Relaxed crystal structures

Li4Pd3O8 (R-3m), relaxed in r2SCAN:
{"group": "R-3m", "cell": {"a": 5.934, "c": 14.246}, "sites": [["Pd", "9d", 0.5, 0, 0.5], ["Li", "9e", 0.5, 0, 0], ["Li", "3a", 0, 0, 0], ["O", "6c", 0, 0, 0.2413], ["O", "18h", 0.5117, 0.4883, 0.2471]]}

Li4Pd3O8 (P4332), no spin, relaxed in r2SCAN:
{"group": "P4_332", "cell": {"a": 8.38}, "sites": [["Pd", "12d", 0.125, 0.3664, 0.8836], ["Li", "4b", 0.625, 0.625, 0.625], ["Li", "4a", 0.125, 0.125, 0.125], ["Li", "8c", 0.9789, 0.9789, 0.9789], ["O", "8c", 0.3947, 0.3947, 0.3947], ["O", "24e", 0.1198, 0.12, 0.3819]]}

Li4Pt3O8 (R-3m), relaxed in r2SCAN:
{"group": "R-3m", "cell": {"a": 6.027, "c": 15.126}, "sites": [["Pt", "9d", 0.5, 0, 0.5], ["Li", "3b", 0, 0, 0.5], ["Li", "3a", 0, 0, 0], ["Li", "6c", 0, 0, 0.3591], ["O", "6c", 0, 0, 0.2328], ["O", "18h", 0.5055, 0.4945, 0.2395]]}

Li4VTcO8 (F-43m), relaxed in r2SCAN:
{"group": "F-43m", "cell": {"a": 8.298}, "sites": [["V", "4a", 0, 0, 0], ["Tc", "4c", 0.25, 0.25, 0.25], ["Li", "16e", 0.6359, 0.6359, 0.6359], ["O", "16e", 0.8802, 0.8802, 0.8802], ["O", "16e", 0.3695, 0.3695, 0.3695]]}

Li4PdPt2O8 (C2/m), relaxed in r2SCAN:
{"group": "C2/m", "cell": {"a": 10.318, "b": 6.015, "c": 6.11, "beta": 124.24}, "sites": [["Pd", "2c", 0, 0, 0.5], ["Pt", "4f", 0.25, 0.25, 0.5], ["Li", "2a", 0, 0, 0], ["Li", "2d", 0, 0.5, 0.5], ["Li", "4i", 0.3566, 0, 0.0773], ["O", "4i", 0.2328, 0, 0.6996], ["O", "4i", 0.7449, 0, 0.7184], ["O", "8j", 0.4881, 0.2593, 0.7196]]}

Li4Pt3O8 (C2/m), relaxed in r2SCAN:
{"group": "C2/m", "cell": {"a": 10.376, "b": 6.191, "c": 6.192, "beta": 129.14}, "sites": [["Pt", "2c", 0, 0, 0.5], ["Pt", "4f", 0.25, 0.25, 0.5], ["Li", "2a", 0, 0, 0], ["Li", "2d", 0, 0.5, 0.5], ["Li", "4e", 0.25, 0.25, 0], ["O", "4i", 0.2464, 0, 0.7085], ["O", "4i", 0.7506, 0, 0.7163], ["O", "8j", 0.5007, 0.2695, 0.7311]]}

Li4Pt3O8 (P4332), relaxed in r2SCAN:
{"group": "P4_332", "cell": {"a": 8.465}, "sites": [["Pt", "12d", 0.125, 0.3643, 0.8857], ["Li", "4b", 0.625, 0.625, 0.625], ["Li", "4a", 0.125, 0.125, 0.125], ["Li", "8c", 0.9779, 0.9779, 0.9779], ["O", "8c", 0.3966, 0.3966, 0.3966], ["O", "24e", 0.1218, 0.1185, 0.3826]]}
